Relaxed crystal structures

BaSn2P2 (P42mc), relaxed in r2SCAN+rVV10:
{"group": "P4_2mc", "cell": {"a": 8.089, "c": 9.084}, "sites": [["Ba", "2a", 0, 0, 0], ["Ba", "2c", 0, 0.5, 0.0325], ["Sn", "4e", 0.1719, 0.5, 0.6298], ["Sn", "4e", 0.3236, 0.5, 0.3588], ["P", "8f", 0.2265, 0.2303, 0.759]]}

SrGe2P2 (P42mc), relaxed in r2SCAN+rVV10:
{"group": "P4_2mc", "cell": {"a": 7.503, "c": 8.275}, "sites": [["Sr", "2a", 0, 0, 0], ["Sr", "2c", 0, 0.5, 0.0273], ["Ge", "4e", 0.1654, 0.5, 0.6168], ["Ge", "4e", 0.3302, 0.5, 0.3644], ["P", "8f", 0.2291, 0.2425, 0.7585]]}
